Relaxed structures from a DFT study of O on Cl's site in free-standing monolayer BiOCl

They can include metastable forms and reference structures, such as a clean host or a free molecule. Learned potentials proposed many of the starting structures, and made any amorphous part.

A slab (Bi50Cl49O51, charge +2, net moment 1 μB), relaxed in HSE06:
150
Lattice="19.2772 0 0 0 19.2772 0 0 0 21" pbc="T T F"
Cl 3.841 0.013 7.757
Cl 7.72 0 7.808
Cl 11.586 0.005 7.839
Cl 15.442 0.025 7.816
Cl 3.857 3.863 7.771
Cl 7.704 3.855 7.816
Cl 11.578 3.853 7.836
Cl 15.442 3.869 7.842
Cl 19.244 3.884 7.776
Cl 3.828 7.687 7.814
Cl 7.688 7.703 7.832
Cl 11.561 7.697 7.824
Cl 15.442 7.69 7.846
Cl 19.265 7.688 7.842
Cl 3.85 11.547 7.838
Cl 0.004 11.554 7.835
Cl 7.696 11.552 7.828
Cl 11.562 11.571 7.835
Cl 15.436 11.571 7.825
Cl -0.001 15.43 7.817
Cl 3.856 15.414 7.808
Cl 7.709 15.424 7.819
Cl 11.581 15.436 7.828
Cl 15.43 15.444 7.833
Cl 19.263 19.273 7.771
Bi 1.993 1.869 9.019
Bi 5.833 1.926 9.145
Bi 17.304 1.884 9.128
Bi 1.974 5.834 9.128
Bi 1.932 17.303 9.145
Bi 9.657 1.93 9.196
Bi 13.502 1.95 9.221
Bi 5.799 5.787 9.184
Bi 9.649 5.783 9.2
Bi 13.481 5.801 9.199
Bi 17.369 5.764 9.191
Bi 1.905 9.635 9.219
Bi 9.645 9.639 9.201
Bi 13.503 9.631 9.206
Bi 5.8 9.659 9.19
Bi 17.332 9.653 9.199
Bi 1.927 13.479 9.195
Bi 5.784 13.484 9.193
Bi 9.645 13.489 9.202
Bi 13.494 13.489 9.201
Bi 17.35 13.487 9.2
Bi 5.815 17.319 9.164
Bi 13.475 17.334 9.19
Bi 17.347 17.337 9.184
Bi 9.651 17.35 9.193
O 0.011 1.938 10.326
O 1.92 3.842 10.326
O 1.925 0.014 10.377
O 5.776 -0.002 10.423
O 17.372 0.027 10.445
O 3.843 1.93 10.377
O 7.709 1.924 10.44
O 5.773 3.839 10.438
O 3.831 5.762 10.443
O 1.932 15.426 10.439
O 5.781 15.424 10.444
O 0.016 17.361 10.44
O 3.858 17.358 10.422
O 7.71 17.353 10.445
O 9.644 0.001 10.462
O 13.516 0.007 10.473
O 11.573 1.931 10.471
O 15.456 1.954 10.471
O 17.446 3.84 10.507
O 9.637 3.851 10.465
O 13.5 3.864 10.491
O 0.015 5.684 10.507
O 7.702 5.777 10.458
O 11.561 5.776 10.467
O 15.434 5.758 10.468
O 1.902 7.677 10.47
O 5.764 7.704 10.461
O 9.637 7.708 10.465
O 13.479 7.703 10.452
O 17.375 7.699 10.467
O 3.849 9.618 10.471
O 7.705 9.632 10.462
O 11.565 9.639 10.466
O 19.269 9.634 10.49
O 15.431 9.655 10.452
O 1.925 11.561 10.47
O 5.776 11.559 10.461
O 9.634 11.566 10.464
O 13.494 11.568 10.467
O 17.358 11.573 10.466
O 0.005 13.497 10.464
O 3.855 13.49 10.461
O 7.709 13.493 10.461
O 11.567 13.499 10.464
O 15.425 13.496 10.466
O 9.64 15.424 10.462
O 13.501 15.427 10.462
O 17.356 15.431 10.459
O 11.575 17.357 10.462
O 15.428 17.369 10.463
Bi 0.122 3.736 11.476
Bi 3.894 3.798 11.643
Bi 0.061 19.24 11.642
Bi 3.899 19.236 11.632
Bi 11.559 0.001 11.733
Bi 7.721 3.859 11.719
Bi 11.555 3.856 11.735
Bi 15.388 3.907 11.742
Bi 3.899 7.746 11.684
Bi 7.729 7.708 11.725
Bi 11.576 7.718 11.718
Bi 19.226 7.748 11.744
Bi 0 11.58 11.734
Bi 3.855 11.575 11.731
Bi 7.719 11.566 11.722
Bi 11.571 11.562 11.73
Bi 15.414 11.559 11.717
Bi 3.86 15.412 11.704
Bi 7.719 15.415 11.712
Bi 11.568 15.415 11.722
Bi 15.426 15.405 11.726
Bi 19.275 15.413 11.719
Bi 15.387 19.233 11.685
Bi 7.723 19.273 11.705
Bi 15.447 7.686 11.754
O 1.589 2.277 12.35
Cl 5.707 1.945 13.072
Cl 9.622 1.919 13.095
Cl 13.522 1.948 13.112
Cl 5.732 5.732 13.08
Cl 9.607 5.768 13.099
Cl 13.523 5.768 13.102
Cl 17.192 5.942 13.124
Cl 1.909 9.608 13.11
Cl 5.743 9.597 13.094
Cl 9.621 9.633 13.095
Cl 13.485 9.648 13.097
Cl 17.367 9.61 13.101
Cl 1.937 13.511 13.094
Cl 5.762 13.504 13.088
Cl 9.626 13.506 13.092
Cl 13.5 13.511 13.095
Cl 17.366 13.524 13.099
Cl 1.912 17.423 13.072
Cl 5.734 17.399 13.068
Cl 9.628 17.371 13.089
Cl 13.536 17.389 13.095
Cl 17.4 17.397 13.082
Cl 17.974 2.562 13.243
Cl 1.303 5.173 13.233

A slab (Bi50Cl49O51, net moment 1 μB), relaxed in HSE06:
150
Lattice="19.2772 0 0 0 19.2772 0 0 0 21" pbc="T T F"
Cl 3.871 0.001 7.821
Cl 0.003 3.87 7.821
Cl 3.856 3.859 7.822
Cl 19.261 19.264 7.82
Cl 7.719 0.003 7.857
Cl 11.565 0.002 7.869
Cl 15.404 0.004 7.851
Cl 7.716 3.862 7.859
Cl 11.566 3.862 7.87
Cl 15.411 3.866 7.857
Cl 0.002 7.718 7.857
Cl 3.86 7.716 7.858
Cl 7.709 7.709 7.869
Cl 11.565 7.711 7.872
Cl 15.42 7.713 7.871
Cl 0.001 11.565 7.869
Cl 3.861 11.565 7.869
Cl 7.712 11.565 7.872
Cl 11.563 11.562 7.875
Cl 15.42 11.563 7.872
Cl 0.002 15.403 7.851
Cl 3.865 15.41 7.856
Cl 7.714 15.419 7.872
Cl 11.564 15.42 7.872
Cl 15.41 15.41 7.871
Bi 1.938 1.942 9.159
Bi 5.8 1.921 9.23
Bi 17.333 1.916 9.232
Bi 1.925 5.8 9.229
Bi 1.919 17.332 9.232
Bi 9.643 1.926 9.268
Bi 13.495 1.926 9.266
Bi 5.787 5.786 9.254
Bi 9.643 5.781 9.267
Bi 13.494 5.782 9.265
Bi 17.354 5.775 9.258
Bi 1.927 9.644 9.267
Bi 5.781 9.643 9.267
Bi 9.639 9.639 9.27
Bi 13.497 9.638 9.27
Bi 17.352 9.64 9.267
Bi 1.926 13.494 9.266
Bi 5.783 13.495 9.265
Bi 9.638 13.497 9.27
Bi 13.498 13.498 9.268
Bi 17.35 13.499 9.266
Bi 5.772 17.357 9.26
Bi 9.639 17.352 9.267
Bi 13.499 17.35 9.266
Bi 17.371 17.37 9.265
O 1.928 0.005 10.441
O 0.007 1.928 10.444
O 3.845 1.929 10.45
O 1.929 3.845 10.449
O 5.776 0.012 10.502
O 9.637 0.003 10.524
O 13.499 0.002 10.522
O 17.344 0.013 10.493
O 7.706 1.932 10.511
O 11.568 1.929 10.525
O 15.427 1.934 10.511
O 5.768 3.849 10.507
O 17.365 3.847 10.506
O 9.637 3.856 10.525
O 13.498 3.858 10.526
O 0.012 5.774 10.503
O 3.848 5.769 10.506
O 7.704 5.777 10.518
O 11.567 5.783 10.525
O 15.429 5.777 10.519
O 1.93 7.706 10.511
O 5.777 7.704 10.518
O 9.635 7.708 10.528
O 13.497 7.709 10.528
O 17.357 7.705 10.519
O 0.003 9.637 10.524
O 3.856 9.637 10.525
O 7.707 9.635 10.528
O 11.565 9.635 10.528
O 15.426 9.637 10.526
O 1.929 11.568 10.525
O 5.783 11.567 10.525
O 9.636 11.565 10.528
O 13.494 11.564 10.529
O 17.353 11.567 10.525
O 0.002 13.499 10.522
O 3.858 13.498 10.525
O 7.709 13.497 10.527
O 11.565 13.494 10.529
O 15.423 13.493 10.524
O 1.933 15.427 10.511
O 5.778 15.428 10.52
O 9.637 15.426 10.526
O 13.493 15.423 10.524
O 17.352 15.425 10.521
O 0.013 17.345 10.494
O 3.846 17.361 10.504
O 7.705 17.356 10.52
O 11.567 17.353 10.525
O 15.425 17.352 10.521
Bi 3.811 0.047 11.739
Bi 0.035 3.824 11.732
Bi 3.843 3.844 11.722
Bi 7.696 -0.002 11.771
Bi 11.572 0 11.781
Bi 0.09 0.089 11.769
Bi 7.707 3.856 11.772
Bi 11.571 3.854 11.785
Bi 15.433 3.858 11.769
Bi 0 7.701 11.772
Bi 3.856 7.707 11.772
Bi 7.71 7.71 11.78
Bi 11.568 7.71 11.782
Bi 15.428 7.709 11.781
Bi 0 11.574 11.782
Bi 3.855 11.573 11.784
Bi 7.71 11.569 11.782
Bi 11.568 11.568 11.783
Bi 15.424 11.57 11.782
Bi 3.859 15.436 11.768
Bi 7.708 15.429 11.782
Bi 11.569 15.424 11.782
Bi 15.43 15.43 11.784
Bi 19.271 15.45 11.765
Bi 15.45 19.272 11.766
O 1.829 1.79 12.466
Cl 5.732 1.926 13.169
Cl 9.629 1.934 13.174
Cl 13.499 1.936 13.174
Cl 17.417 1.923 13.172
Cl 1.927 5.736 13.169
Cl 5.758 5.759 13.161
Cl 9.627 5.776 13.177
Cl 13.503 5.778 13.177
Cl 17.368 5.772 13.161
Cl 1.932 9.629 13.174
Cl 5.776 9.626 13.177
Cl 9.631 9.631 13.18
Cl 13.498 9.632 13.18
Cl 17.357 9.629 13.175
Cl 1.934 13.498 13.174
Cl 5.779 13.502 13.177
Cl 9.633 13.496 13.18
Cl 13.492 13.492 13.18
Cl 17.35 13.496 13.175
Cl 17.338 17.339 13.161
Cl 1.923 17.42 13.173
Cl 5.777 17.362 13.161
Cl 9.63 17.356 13.175
Cl 13.496 17.35 13.175

A slab (Bi50Cl49O51, charge -1), relaxed in r2SCAN+rVV10:
150
Lattice="19.2536 0 0 0 19.2536 0 0 0 21" pbc="T T F"
Cl 3.877 0.019 7.823
Cl 7.706 -0.002 7.844
Cl 3.876 3.829 7.822
Cl 0.013 3.886 7.806
Cl 7.705 3.853 7.844
Cl 11.538 3.859 7.847
Cl 15.33 3.872 7.808
Cl 0.032 7.747 7.824
Cl 11.535 7.713 7.849
Cl 0.033 15.356 7.824
Cl 11.535 15.391 7.849
Cl 0.015 19.215 7.807
Cl 11.538 19.245 7.847
Cl 15.329 19.231 7.808
Cl 3.879 7.714 7.854
Cl 7.694 7.7 7.854
Cl 15.382 7.733 7.854
Cl 0.021 11.553 7.865
Cl 3.867 11.552 7.864
Cl 7.696 11.552 7.856
Cl 11.533 11.552 7.852
Cl 15.402 11.552 7.854
Cl 3.88 15.391 7.855
Cl 7.695 15.404 7.855
Cl 15.381 15.371 7.855
Bi 1.946 1.927 9.186
Bi 5.799 1.927 9.21
Bi 9.645 1.925 9.25
Bi 13.491 1.926 9.242
Bi 17.299 1.926 9.226
Bi 1.888 5.793 9.241
Bi 5.774 5.785 9.247
Bi 13.496 5.781 9.243
Bi 1.885 17.316 9.242
Bi 5.771 17.322 9.248
Bi 13.495 17.324 9.243
Bi 17.372 5.724 9.274
Bi 9.639 5.775 9.251
Bi 1.922 9.626 9.265
Bi 5.774 9.633 9.259
Bi 9.627 9.628 9.256
Bi 13.484 9.626 9.251
Bi 17.332 9.617 9.258
Bi 1.921 13.482 9.266
Bi 5.773 13.475 9.26
Bi 9.627 13.478 9.256
Bi 13.485 13.479 9.251
Bi 17.332 13.489 9.258
Bi 9.637 17.33 9.252
Bi 17.371 17.382 9.275
O 19.208 1.925 10.397
O 1.945 0.004 10.464
O 5.776 0.01 10.506
O 9.634 0 10.511
O 17.272 0.017 10.463
O 3.862 1.926 10.454
O 7.71 1.926 10.504
O 11.559 1.926 10.514
O 15.384 1.926 10.508
O 1.945 3.848 10.463
O 5.776 3.841 10.505
O 17.272 3.835 10.463
O 9.634 3.851 10.511
O 13.482 3.862 10.502
O 0.018 5.835 10.462
O 3.859 5.754 10.523
O 7.7 5.771 10.511
O 11.553 5.782 10.513
O 15.395 5.795 10.515
O 1.955 7.7 10.522
O 5.772 7.695 10.518
O 9.622 7.699 10.517
O 13.47 7.714 10.514
O 17.321 7.708 10.525
O 0.008 9.616 10.521
O 3.863 9.627 10.534
O 7.7 9.621 10.526
O 11.542 9.63 10.516
O 15.403 9.637 10.511
O 1.932 11.553 10.531
O 5.782 11.552 10.526
O 9.616 11.552 10.518
O 13.47 11.552 10.522
O 17.339 11.552 10.52
O 0.008 13.489 10.522
O 3.863 13.479 10.534
O 7.7 13.483 10.527
O 11.542 13.474 10.517
O 15.403 13.467 10.511
O 1.955 15.405 10.523
O 5.773 15.41 10.519
O 9.622 15.405 10.518
O 13.469 15.39 10.515
O 17.32 15.396 10.526
O 0.016 17.269 10.462
O 7.7 17.334 10.512
O 11.552 17.323 10.514
O 15.395 17.309 10.516
O 3.86 17.351 10.524
O 13.482 19.243 10.503
Bi 3.874 0.018 11.73
Bi 3.875 3.836 11.731
Bi 15.455 3.865 11.75
Bi 15.455 19.241 11.75
Bi 7.72 0.003 11.773
Bi 11.586 -0.001 11.776
Bi 7.721 3.849 11.772
Bi 11.586 3.852 11.775
Bi 19.237 7.647 11.764
Bi 3.855 7.701 11.78
Bi 7.709 7.697 11.78
Bi 11.563 7.701 11.777
Bi 15.413 7.698 11.787
Bi -0.001 11.553 11.785
Bi 3.848 11.553 11.8
Bi 7.703 11.553 11.787
Bi 11.556 11.552 11.78
Bi 15.408 11.553 11.78
Bi 3.854 15.406 11.781
Bi 7.708 15.408 11.781
Bi 11.562 15.404 11.778
Bi 15.412 15.408 11.788
Bi 19.237 15.46 11.765
Bi 0.24 0.259 11.917
Bi 0.24 3.6 11.915
O 1.483 1.928 12.544
Cl 5.773 1.925 13.178
Cl 9.62 1.926 13.174
Cl 13.446 1.926 13.171
Cl 17.347 1.925 13.188
Cl 1.937 5.692 13.194
Cl 5.768 5.737 13.173
Cl 9.615 5.77 13.178
Cl 13.454 5.795 13.177
Cl 17.285 5.824 13.164
Cl 1.953 9.629 13.186
Cl 5.782 9.616 13.19
Cl 9.612 9.62 13.185
Cl 13.46 9.638 13.183
Cl 17.322 9.64 13.179
Cl 1.954 13.474 13.186
Cl 5.783 13.486 13.191
Cl 9.613 13.482 13.186
Cl 13.46 13.465 13.184
Cl 17.322 13.463 13.179
Cl 9.616 17.335 13.179
Cl 13.453 17.309 13.178
Cl 17.285 17.279 13.164
Cl 1.939 17.408 13.193
Cl 5.77 17.367 13.174

A slab (Bi50Cl49O51, charge -1), relaxed in HSE06:
150
Lattice="19.2772 0 0 0 19.2772 0 0 0 21" pbc="T T F"
Cl 3.87 0.035 7.826
Cl 7.712 0.002 7.831
Cl 3.869 3.817 7.825
Cl 0.007 3.906 7.813
Cl 7.711 3.853 7.83
Cl 11.55 3.863 7.831
Cl 15.342 3.876 7.793
Cl 3.882 7.717 7.847
Cl 7.697 7.705 7.838
Cl 11.545 7.723 7.829
Cl 0.049 7.76 7.812
Cl 15.393 7.755 7.837
Cl 7.699 11.566 7.838
Cl 11.538 11.566 7.832
Cl 15.423 11.567 7.836
Cl 0.05 15.372 7.812
Cl 3.882 15.415 7.847
Cl 7.698 15.427 7.839
Cl 11.545 15.41 7.83
Cl 15.393 15.378 7.838
Cl 0.008 19.224 7.813
Cl 11.551 19.269 7.831
Cl 15.342 19.256 7.793
Cl 0.03 11.566 7.855
Cl 3.873 11.566 7.853
Bi 1.978 1.928 9.216
Bi 5.812 1.928 9.216
Bi 9.661 1.928 9.245
Bi 13.514 1.928 9.235
Bi 17.331 1.928 9.243
Bi 5.788 5.801 9.246
Bi 9.655 5.784 9.247
Bi 13.515 5.791 9.237
Bi 13.503 9.638 9.244
Bi 13.503 13.495 9.245
Bi 5.788 17.333 9.247
Bi 9.655 17.348 9.247
Bi 13.515 17.342 9.238
Bi 17.398 5.723 9.27
Bi 1.884 5.797 9.258
Bi 1.922 9.634 9.266
Bi 5.781 9.647 9.258
Bi 9.642 9.642 9.251
Bi 17.35 9.629 9.257
Bi 1.921 13.5 9.266
Bi 5.781 13.487 9.258
Bi 9.642 13.492 9.251
Bi 17.35 13.504 9.257
Bi 1.883 17.337 9.259
Bi 17.398 17.41 9.271
O 17.269 0.007 10.446
O 19.228 1.928 10.428
O 17.269 3.849 10.445
O 0.01 5.867 10.446
O 0.01 17.265 10.447
O 1.949 0.01 10.493
O 5.792 0.006 10.499
O 9.649 -0.001 10.498
O 3.875 1.928 10.467
O 7.727 1.928 10.497
O 11.576 1.928 10.501
O 15.401 1.928 10.502
O 1.949 3.845 10.493
O 5.792 3.849 10.499
O 9.649 3.857 10.498
O 13.499 3.868 10.489
O 3.875 5.761 10.523
O 7.713 5.78 10.501
O 11.568 5.791 10.5
O 15.407 5.81 10.508
O 1.962 7.708 10.521
O 5.781 7.705 10.51
O 9.634 7.709 10.504
O 13.482 7.729 10.5
O 17.337 7.727 10.521
O 0.009 9.626 10.513
O 3.871 9.637 10.528
O 7.71 9.632 10.516
O 11.553 9.644 10.502
O 15.42 9.655 10.496
O 1.936 11.566 10.524
O 5.791 11.566 10.515
O 9.625 11.566 10.504
O 13.483 11.566 10.511
O 17.363 11.566 10.51
O 0.009 13.507 10.514
O 3.871 13.495 10.528
O 7.71 13.5 10.516
O 11.553 13.488 10.503
O 15.42 13.477 10.496
O 1.962 15.425 10.521
O 5.781 15.428 10.51
O 9.634 15.423 10.504
O 13.482 15.404 10.5
O 17.337 15.406 10.522
O 11.568 17.342 10.5
O 15.407 17.323 10.509
O 3.875 17.372 10.524
O 7.713 17.353 10.502
O 13.499 19.264 10.49
Bi 3.918 3.865 11.726
Bi 15.472 3.875 11.73
Bi 19.251 7.66 11.748
Bi 19.251 15.474 11.749
Bi 3.918 19.269 11.726
Bi 15.472 19.259 11.73
Bi 7.746 0.001 11.756
Bi 11.607 -0.001 11.755
Bi 7.746 3.854 11.756
Bi 11.607 3.856 11.755
Bi 3.865 7.72 11.766
Bi 7.727 7.711 11.761
Bi 11.581 7.712 11.756
Bi 15.433 7.706 11.771
Bi -0.001 11.567 11.769
Bi 3.85 11.567 11.787
Bi 7.714 11.567 11.768
Bi 11.573 11.566 11.76
Bi 15.425 11.566 11.76
Bi 3.864 15.414 11.767
Bi 7.726 15.422 11.762
Bi 11.581 15.421 11.756
Bi 15.433 15.428 11.772
Bi 0.259 0.271 11.946
Bi 0.259 3.585 11.944
O 1.433 1.927 12.608
Cl 5.789 1.928 13.181
Cl 9.632 1.928 13.167
Cl 13.446 1.928 13.167
Cl 17.356 1.927 13.193
Cl 1.942 5.683 13.207
Cl 5.78 5.74 13.177
Cl 9.625 5.776 13.172
Cl 13.459 5.809 13.172
Cl 17.281 5.858 13.168
Cl 1.963 9.647 13.185
Cl 5.789 9.627 13.187
Cl 9.619 9.631 13.179
Cl 13.468 9.655 13.177
Cl 17.339 9.659 13.175
Cl 1.963 13.485 13.185
Cl 5.789 13.505 13.187
Cl 9.619 13.501 13.179
Cl 13.467 13.477 13.177
Cl 17.339 13.473 13.175
Cl 13.458 17.324 13.172
Cl 17.281 17.273 13.169
Cl 1.941 17.448 13.207
Cl 5.781 17.392 13.177
Cl 9.624 17.358 13.172

A slab (Bi50Cl49O51, charge -2, net moment 1 μB), relaxed in r2SCAN+rVV10:
150
Lattice="19.2536 0 0 0 19.2536 0 0 0 21" pbc="T T F"
Cl 3.885 0.008 7.791
Cl 7.746 0.024 7.813
Cl 15.351 0.025 7.814
Cl 19.216 0.009 7.791
Cl 0.015 3.872 7.808
Cl 3.833 3.874 7.809
Cl 7.713 3.876 7.844
Cl 15.386 3.874 7.844
Cl 3.851 7.703 7.833
Cl 7.698 7.69 7.847
Cl 11.55 7.691 7.849
Cl 15.4 7.687 7.848
Cl 19.246 7.7 7.833
Cl 3.854 11.534 7.838
Cl 7.709 11.531 7.841
Cl 11.549 11.527 7.845
Cl 15.387 11.53 7.841
Cl 19.239 11.533 7.838
Cl 3.869 15.325 7.797
Cl 19.226 15.325 7.797
Cl 7.729 15.375 7.846
Cl 11.548 15.395 7.846
Cl 15.367 15.376 7.846
Cl 11.549 0.013 7.856
Cl 11.549 3.861 7.856
Bi 1.918 1.938 9.179
Bi 5.785 1.882 9.244
Bi 17.306 1.884 9.244
Bi 1.918 5.795 9.214
Bi 1.921 13.483 9.247
Bi 5.777 13.49 9.249
Bi 17.319 13.49 9.249
Bi 1.92 17.293 9.226
Bi 9.619 1.916 9.272
Bi 13.474 1.917 9.272
Bi 5.777 5.767 9.253
Bi 9.625 5.767 9.267
Bi 13.467 5.768 9.267
Bi 17.315 5.767 9.254
Bi 1.92 9.639 9.257
Bi 5.77 9.632 9.258
Bi 9.622 9.622 9.264
Bi 13.472 9.623 9.264
Bi 17.324 9.633 9.259
Bi 9.621 13.48 9.258
Bi 13.474 13.481 9.258
Bi 9.611 17.328 9.264
Bi 13.483 17.328 9.264
Bi 5.717 17.366 9.278
Bi 17.376 17.366 9.278
O 1.921 3.855 10.448
O 1.921 19.204 10.392
O 5.828 0.013 10.462
O 9.611 0.001 10.525
O 13.484 0.002 10.526
O 17.267 0.013 10.463
O 0.001 1.938 10.458
O 3.841 1.938 10.458
O 7.695 1.948 10.524
O 11.547 1.926 10.535
O 15.4 1.948 10.524
O 5.749 3.852 10.526
O 9.621 3.857 10.538
O 13.473 3.857 10.539
O 17.347 3.851 10.526
O 0.007 5.769 10.508
O 3.835 5.77 10.508
O 7.69 5.767 10.522
O 11.547 5.776 10.532
O 15.405 5.766 10.523
O 1.921 7.705 10.506
O 5.766 7.695 10.516
O 9.617 7.695 10.532
O 13.479 7.694 10.532
O 17.329 7.693 10.516
O 3.846 9.63 10.515
O 7.695 9.617 10.523
O 11.548 9.612 10.524
O 15.401 9.617 10.523
O 19.248 9.63 10.516
O 5.777 11.548 10.518
O 9.625 11.538 10.522
O 13.471 11.538 10.522
O 17.318 11.548 10.517
O 1.92 11.555 10.517
O 3.856 13.477 10.505
O 7.708 13.466 10.519
O 11.548 13.466 10.527
O 15.387 13.466 10.519
O 19.238 13.478 10.506
O 1.921 15.379 10.508
O 5.789 15.391 10.518
O 9.631 15.398 10.516
O 13.464 15.398 10.516
O 17.306 15.392 10.518
O 0.014 17.269 10.464
O 3.828 17.269 10.464
O 7.701 17.315 10.528
O 11.548 17.333 10.524
O 15.394 17.316 10.528
Bi 0.017 3.861 11.727
Bi 3.824 3.863 11.726
Bi 3.858 15.45 11.749
Bi 19.236 15.449 11.749
Bi 7.691 3.848 11.782
Bi 11.546 3.843 11.802
Bi 15.401 3.849 11.782
Bi 3.842 7.712 11.773
Bi 7.691 7.702 11.782
Bi 11.546 7.698 11.79
Bi 15.402 7.703 11.783
Bi 19.251 7.712 11.774
Bi 3.848 11.578 11.777
Bi 7.696 11.557 11.78
Bi 11.547 11.552 11.783
Bi 15.399 11.558 11.78
Bi 19.248 11.579 11.777
Bi 7.691 15.408 11.788
Bi 11.547 15.404 11.781
Bi 15.403 15.408 11.789
Bi 7.639 19.233 11.764
Bi 11.547 19.247 11.787
Bi 15.454 19.233 11.764
Bi 0.247 0.231 11.909
Bi 3.588 0.232 11.91
O 1.918 1.473 12.551
Cl 5.691 1.932 13.208
Cl 9.622 1.944 13.203
Cl 13.473 1.944 13.204
Cl 17.412 1.93 13.209
Cl 1.923 5.766 13.193
Cl 5.732 5.762 13.189
Cl 9.612 5.777 13.208
Cl 13.486 5.774 13.208
Cl 17.367 5.758 13.189
Cl 1.92 9.616 13.19
Cl 5.765 9.611 13.195
Cl 9.618 9.609 13.203
Cl 13.48 9.608 13.203
Cl 17.331 9.61 13.196
Cl 1.92 13.445 13.19
Cl 5.788 13.451 13.195
Cl 9.634 13.455 13.202
Cl 13.463 13.456 13.202
Cl 17.307 13.452 13.195
Cl 1.921 17.344 13.203
Cl 5.817 17.283 13.183
Cl 9.634 17.317 13.197
Cl 13.462 17.317 13.197
Cl 17.279 17.283 13.183

A slab (Bi50Cl49O51, charge -2, net moment 1 μB), relaxed in r2SCAN+rVV10:
150
Lattice="19.2536 0 0 0 19.2536 0 0 0 21" pbc="T T F"
Cl 19.225 0.016 7.809
Cl 19.225 3.835 7.808
Cl 3.835 3.887 7.789
Cl 7.772 3.874 7.795
Cl 11.565 3.859 7.838
Cl 15.397 3.853 7.834
Cl 7.723 7.734 7.846
Cl 11.568 7.712 7.843
Cl 19.221 7.717 7.845
Cl 3.818 7.752 7.813
Cl 7.702 11.553 7.848
Cl 11.57 11.551 7.848
Cl 3.819 15.354 7.815
Cl 7.721 15.37 7.847
Cl 11.567 15.391 7.843
Cl 15.407 15.402 7.85
Cl 19.221 15.388 7.846
Cl 3.834 19.218 7.79
Cl 7.772 19.23 7.797
Cl 11.564 19.244 7.838
Cl 15.396 19.25 7.834
Cl 15.408 7.7 7.85
Cl 3.831 11.553 7.857
Cl 15.405 11.551 7.853
Cl 19.234 11.552 7.858
Bi 1.906 1.924 9.177
Bi 5.806 1.924 9.224
Bi 9.614 1.925 9.246
Bi 17.301 1.925 9.214
Bi 1.961 5.79 9.243
Bi 9.607 5.782 9.249
Bi 1.961 17.311 9.244
Bi 9.608 17.322 9.249
Bi 13.458 1.925 9.257
Bi 5.732 5.722 9.276
Bi 13.465 5.775 9.26
Bi 17.331 5.782 9.255
Bi 1.927 9.623 9.274
Bi 5.768 9.615 9.265
Bi 9.617 9.626 9.26
Bi 13.476 9.627 9.267
Bi 17.331 9.63 9.271
Bi 1.927 13.478 9.274
Bi 5.769 13.487 9.265
Bi 9.617 13.478 9.26
Bi 13.476 13.476 9.267
Bi 17.33 13.472 9.271
Bi 13.465 17.328 9.26
Bi 17.331 17.321 9.254
Bi 5.731 17.38 9.278
O 3.893 1.925 10.39
O 19.243 1.925 10.448
O 1.906 0.005 10.457
O 5.827 0.018 10.463
O 13.467 0 10.516
O 17.328 0.012 10.508
O 7.718 1.925 10.507
O 11.542 1.925 10.517
O 15.393 1.925 10.506
O 1.907 3.845 10.456
O 5.828 3.832 10.462
O 17.329 3.838 10.509
O 9.618 3.861 10.505
O 13.467 3.85 10.517
O 3.831 5.831 10.462
O 7.705 5.793 10.517
O 11.549 5.781 10.518
O 15.404 5.769 10.518
O 19.247 5.752 10.526
O 1.896 7.699 10.525
O 5.781 7.705 10.528
O 9.631 7.712 10.52
O 13.481 7.698 10.525
O 17.331 7.693 10.526
O 3.842 9.615 10.527
O 7.699 9.635 10.518
O 11.559 9.629 10.524
O 15.403 9.62 10.536
O 19.241 9.625 10.542
O 1.917 11.552 10.538
O 5.765 11.552 10.526
O 9.631 11.551 10.529
O 13.485 11.551 10.528
O 17.321 11.551 10.535
O 3.842 13.488 10.527
O 7.699 13.468 10.518
O 11.559 13.474 10.525
O 15.402 13.482 10.536
O 19.24 13.477 10.541
O 1.895 15.404 10.525
O 5.782 15.398 10.529
O 9.631 15.392 10.521
O 13.48 15.405 10.525
O 17.33 15.41 10.525
O 3.831 17.271 10.463
O 7.705 17.311 10.518
O 11.549 17.322 10.518
O 15.403 17.334 10.518
O 19.246 17.35 10.526
O 9.619 19.243 10.505
Bi 19.235 0.021 11.726
Bi 19.238 3.825 11.726
Bi 7.648 3.862 11.747
Bi 7.647 19.24 11.748
Bi 11.518 -0.001 11.777
Bi 15.385 0.003 11.774
Bi 15.385 3.848 11.774
Bi 11.518 3.852 11.777
Bi 3.865 7.642 11.765
Bi 7.689 7.696 11.788
Bi 11.54 7.7 11.781
Bi 15.396 7.695 11.785
Bi 19.25 7.693 11.784
Bi 0.002 11.55 11.805
Bi 3.85 11.551 11.789
Bi 7.693 11.551 11.783
Bi 11.546 11.551 11.786
Bi 15.401 11.551 11.794
Bi 7.689 15.408 11.789
Bi 11.54 15.403 11.782
Bi 15.396 15.408 11.785
Bi 19.249 15.407 11.783
Bi 3.864 15.459 11.765
Bi 3.612 0.254 11.907
Bi 3.614 3.595 11.906
O 2.369 1.928 12.548
Cl 5.752 1.927 13.202
Cl 9.65 1.925 13.189
Cl 13.481 1.925 13.19
Cl 17.336 1.924 13.193
Cl 1.914 5.693 13.205
Cl 17.338 5.735 13.191
Cl 5.812 5.821 13.18
Cl 9.645 5.791 13.195
Cl 13.486 5.767 13.197
Cl 1.9 9.629 13.205
Cl 5.78 9.638 13.198
Cl 9.641 9.636 13.203
Cl 13.487 9.62 13.206
Cl 17.32 9.616 13.211
Cl 1.899 13.478 13.206
Cl 5.78 13.467 13.198
Cl 9.641 13.468 13.203
Cl 13.487 13.483 13.206
Cl 17.32 13.489 13.211
Cl 5.814 17.286 13.183
Cl 9.645 17.313 13.195
Cl 13.485 17.337 13.197
Cl 1.912 17.411 13.209
Cl 17.337 17.37 13.19
